Relaxed structures: P-3m1 Nd2O3(0001) on P42/mnm SnO2(100)

5 cells of Nd2O3(0001) on 4 of SnO2(100), with [1-100] along [001]; the film is strained by −1.0% and −3.7% in the plane and +3.2% along its normal. The learned potential PET-MAD placed the film on the substrate, for up to three pairs of terminations. DFT then relaxed up to 6 Å on each side of the interface, with the rest of the substrate held and the rest of the film rigid, and the same atoms of each slab alone.

The interface (40 Nd, 124 O and 32 Sn atoms), relaxed in r2SCAN+rVV10:
196
Lattice="-6.4097 0 0 -3.2048 -9.5039 0 0 0 57.6" pbc="T T F"
O -6.411 -7.779 7.044
O -3.206 -7.779 7.044
O -6.411 -3.027 7.044
O -3.206 -3.027 7.044
Sn -8.013 -7.183 8.078
Sn -4.808 -7.183 8.078
Sn -4.808 -2.431 8.078
Sn -1.603 -2.431 8.078
O -6.41 -6.079 8.937
O -3.205 -6.079 8.937
O -6.41 -1.327 8.937
O -3.205 -1.327 8.937
O -8.013 -8.531 9.595
O -4.809 -8.531 9.595
O -4.809 -3.779 9.595
O -1.604 -3.779 9.595
Sn -6.411 -9.499 10.48
Sn -3.206 -9.499 10.48
Sn -6.411 -4.747 10.48
Sn -3.206 -4.747 10.48
O -8.013 -5.681 11.387
O -4.809 -5.681 11.387
O -4.809 -0.93 11.387
O -1.604 -0.93 11.387
O -6.41 -8.053 11.939
O -3.205 -8.053 11.939
O -6.41 -3.301 11.939
O -3.205 -3.301 11.939
Sn -8.012 -7.128 12.852
Sn -4.807 -7.128 12.852
Sn -4.807 -2.376 12.852
Sn -1.602 -2.376 12.852
O -6.41 -6.204 13.775
O -3.205 -6.204 13.775
O -6.41 -1.452 13.775
O -3.205 -1.452 13.775
O -8.012 -8.58 14.304
O -4.807 -8.58 14.304
O -4.807 -3.828 14.304
O -1.602 -3.828 14.304
Sn -6.41 -4.752 15.228
Sn -3.205 -4.752 15.228
Sn -3.205 0 15.228
Sn 0 0 15.228
O -8.012 -5.676 16.151
O -4.807 -5.676 16.151
O -4.807 -0.923 16.151
O -1.602 -0.923 16.151
O -6.41 -8.052 16.68
O -3.205 -8.052 16.68
O -6.41 -3.3 16.68
O -3.205 -3.3 16.68
Sn -8.012 -7.128 17.604
Sn -4.807 -7.128 17.604
Sn -4.807 -2.376 17.604
Sn -1.602 -2.376 17.604
O -6.41 -6.204 18.527
O -3.205 -6.204 18.527
O -6.41 -1.452 18.527
O -3.205 -1.452 18.527
O -8.012 -8.58 19.056
O -4.807 -8.58 19.056
O -4.807 -3.828 19.056
O -1.602 -3.828 19.056
Sn -6.41 -4.752 19.98
Sn -3.205 -4.752 19.98
Sn -3.205 0 19.98
Sn 0 0 19.98
O -8.011 -5.69 20.852
O -4.806 -5.677 20.872
O -4.814 -0.941 20.895
O -1.596 -0.94 20.906
O -3.195 -3.313 21.436
O -6.406 -8.079 21.461
O -3.213 -8.062 21.452
O -6.415 -3.323 21.462
Sn -8.004 -7.095 22.326
Sn -4.82 -2.407 22.347
Sn -4.813 -7.074 22.357
Sn -1.588 -2.389 22.376
O -3.18 -6.163 23.209
O -6.424 -6.095 23.171
O -3.226 -1.433 23.177
O -6.396 -1.403 23.322
O -8.023 -8.463 23.881
O -4.854 -8.48 23.851
O -1.617 -3.758 23.894
O -4.728 -3.735 23.894
Sn -3.238 -0.061 24.566
Sn -3.256 -9.418 24.794
Sn -3.16 -4.857 24.787
Sn -6.367 -4.713 24.757
O -4.835 -5.873 25.433
O -1.734 -0.876 25.607
O -7.911 -5.761 25.674
O -4.758 -0.62 25.828
O -6.292 -3.379 26.356
O -3.433 -8.306 26.556
O -3.249 -4.095 26.7
Nd -4.505 -2.486 27.58
Nd -7.833 -8.223 27.733
Nd -4.39 -6.34 27.657
Nd -7.633 -4.475 27.832
Nd -1.256 -0.611 27.901
O -6.54 -6.444 28.148
O -3.43 -0.522 28.184
O -2.563 -6.283 29.147
O -4.914 -8.238 29.164
O -5.308 -4.099 29.165
O -2.035 -2.677 29.19
O -5.762 -0.646 29.24
Nd -6.467 -6.309 30.654
Nd -3.303 -0.639 30.672
Nd -3.331 -8.212 30.816
Nd -3.326 -4.401 30.771
Nd -6.508 -2.504 30.796
O -7.487 -8.206 31.272
O -7.542 -4.469 31.397
O -4.39 -6.277 31.482
O -4.322 -2.476 31.462
O -1.204 -0.625 31.492
O -3.332 -8.211 33.204
O -6.537 -6.31 33.204
O -3.332 -4.41 33.204
O -6.537 -2.509 33.204
O -3.332 -0.608 33.204
Nd -7.572 -8.21 33.893
Nd -4.367 -6.31 33.893
Nd -7.572 -4.409 33.893
Nd -4.367 -2.508 33.893
Nd -1.163 -0.607 33.893
O -5.452 -8.213 35.429
O -2.247 -6.312 35.429
O -5.452 -4.412 35.429
O -2.247 -2.511 35.429
O -5.452 -0.61 35.429
Nd -3.333 -8.21 36.965
Nd -6.537 -6.309 36.965
Nd -3.333 -4.408 36.965
Nd -6.537 -2.507 36.965
Nd -3.333 -0.607 36.965
O -7.575 -8.211 37.654
O -4.37 -6.31 37.654
O -7.575 -4.409 37.654
O -4.37 -2.508 37.654
O -1.165 -0.608 37.654
O -3.332 -8.211 39.381
O -6.537 -6.31 39.381
O -3.332 -4.41 39.381
O -6.537 -2.509 39.381
O -3.332 -0.608 39.381
Nd -7.572 -8.21 40.07
Nd -4.367 -6.31 40.07
Nd -7.572 -4.409 40.07
Nd -4.367 -2.508 40.07
Nd -1.163 -0.607 40.07
O -5.452 -8.213 41.606
O -2.247 -6.312 41.606
O -5.452 -4.412 41.606
O -2.247 -2.511 41.606
O -5.452 -0.61 41.606
Nd -3.333 -8.21 43.141
Nd -6.537 -6.309 43.141
Nd -3.333 -4.408 43.141
Nd -6.537 -2.507 43.141
Nd -3.333 -0.607 43.141
O -7.575 -8.211 43.831
O -4.37 -6.31 43.831
O -7.575 -4.409 43.831
O -4.37 -2.508 43.831
O -1.165 -0.608 43.831
O -3.342 -8.211 45.631
O -6.547 -6.31 45.631
O -3.342 -4.409 45.631
O -6.547 -2.508 45.631
O -3.342 -0.608 45.631
Nd -7.586 -8.211 46.373
Nd -4.381 -6.311 46.373
Nd -7.586 -4.41 46.373
Nd -4.381 -2.509 46.373
Nd -1.177 -0.608 46.373
O -5.472 -8.207 47.948
O -2.267 -6.307 47.948
O -5.472 -4.406 47.948
O -2.267 -2.505 47.948
O -5.472 -0.604 47.948
Nd -3.382 -8.21 49.553
Nd -6.587 -6.309 49.553
Nd -3.382 -4.409 49.553
Nd -6.587 -2.508 49.553
Nd -3.382 -0.607 49.553
O -7.627 -8.211 50.292
O -4.422 -6.31 50.292
O -7.627 -4.409 50.292
O -4.422 -2.508 50.292
O -1.217 -0.607 50.292

The strained slab of P-3m1 Nd2O3(0001) alone (40 Nd and 60 O atoms), relaxed in r2SCAN+rVV10:
100
Lattice="-6.4097 0 0 -3.2048 -9.5039 0 0 0 38.4" pbc="T T F"
O -3.235 -8.127 7.673
O -6.44 -6.226 7.674
O -3.235 -4.326 7.674
O -6.44 -2.425 7.674
O -3.235 -0.524 7.672
Nd -7.479 -8.128 8.375
Nd -4.274 -6.226 8.375
Nd -7.479 -4.326 8.375
Nd -4.274 -2.424 8.375
Nd -1.069 -0.524 8.375
O -5.391 -8.128 9.922
O -2.187 -6.226 9.922
O -5.392 -4.326 9.922
O -2.187 -2.424 9.922
O -5.391 -0.524 9.921
Nd -3.289 -8.128 11.449
Nd -6.494 -6.227 11.449
Nd -3.289 -4.326 11.449
Nd -6.494 -2.426 11.449
Nd -3.289 -0.524 11.449
O -7.532 -8.127 12.143
O -4.327 -6.227 12.143
O -7.532 -4.326 12.143
O -4.327 -2.425 12.143
O -1.122 -0.525 12.143
O -3.304 -8.128 13.89
O -6.508 -6.227 13.89
O -3.304 -4.326 13.89
O -6.508 -2.426 13.89
O -3.304 -0.525 13.89
Nd -7.544 -8.127 14.579
Nd -4.339 -6.226 14.579
Nd -7.544 -4.326 14.579
Nd -4.339 -2.425 14.579
Nd -1.135 -0.524 14.579
O -5.424 -8.13 16.115
O -2.219 -6.229 16.115
O -5.424 -4.328 16.115
O -2.219 -2.428 16.115
O -5.424 -0.527 16.115
Nd -3.304 -8.127 17.651
Nd -6.509 -6.226 17.651
Nd -3.304 -4.325 17.651
Nd -6.509 -2.424 17.651
Nd -3.304 -0.523 17.651
O -7.546 -8.128 18.34
O -4.342 -6.227 18.34
O -7.546 -4.326 18.34
O -4.342 -2.425 18.34
O -1.137 -0.524 18.34
O -3.304 -8.128 20.066
O -6.508 -6.227 20.066
O -3.304 -4.326 20.066
O -6.508 -2.426 20.066
O -3.304 -0.525 20.066
Nd -7.544 -8.127 20.755
Nd -4.339 -6.226 20.755
Nd -7.544 -4.326 20.755
Nd -4.339 -2.425 20.755
Nd -1.135 -0.524 20.755
O -5.424 -8.13 22.292
O -2.219 -6.229 22.292
O -5.424 -4.328 22.292
O -2.219 -2.428 22.292
O -5.424 -0.527 22.292
Nd -3.304 -8.127 23.827
Nd -6.509 -6.226 23.827
Nd -3.304 -4.325 23.827
Nd -6.509 -2.424 23.827
Nd -3.304 -0.523 23.827
O -7.546 -8.128 24.516
O -4.342 -6.227 24.516
O -7.546 -4.326 24.516
O -4.342 -2.425 24.516
O -1.137 -0.524 24.516
O -3.313 -8.127 26.317
O -6.518 -6.227 26.317
O -3.313 -4.326 26.317
O -6.518 -2.425 26.317
O -3.313 -0.524 26.317
Nd -7.558 -8.128 27.059
Nd -4.353 -6.227 27.059
Nd -7.558 -4.327 27.059
Nd -4.353 -2.426 27.059
Nd -1.149 -0.525 27.059
O -5.444 -8.124 28.634
O -2.239 -6.223 28.634
O -5.444 -4.323 28.634
O -2.239 -2.422 28.634
O -5.444 -0.521 28.634
Nd -3.354 -8.127 30.239
Nd -6.559 -6.226 30.239
Nd -3.354 -4.325 30.239
Nd -6.559 -2.425 30.239
Nd -3.354 -0.524 30.239
O -7.599 -8.127 30.978
O -4.394 -6.227 30.978
O -7.599 -4.326 30.978
O -4.394 -2.425 30.978
O -1.189 -0.524 30.978
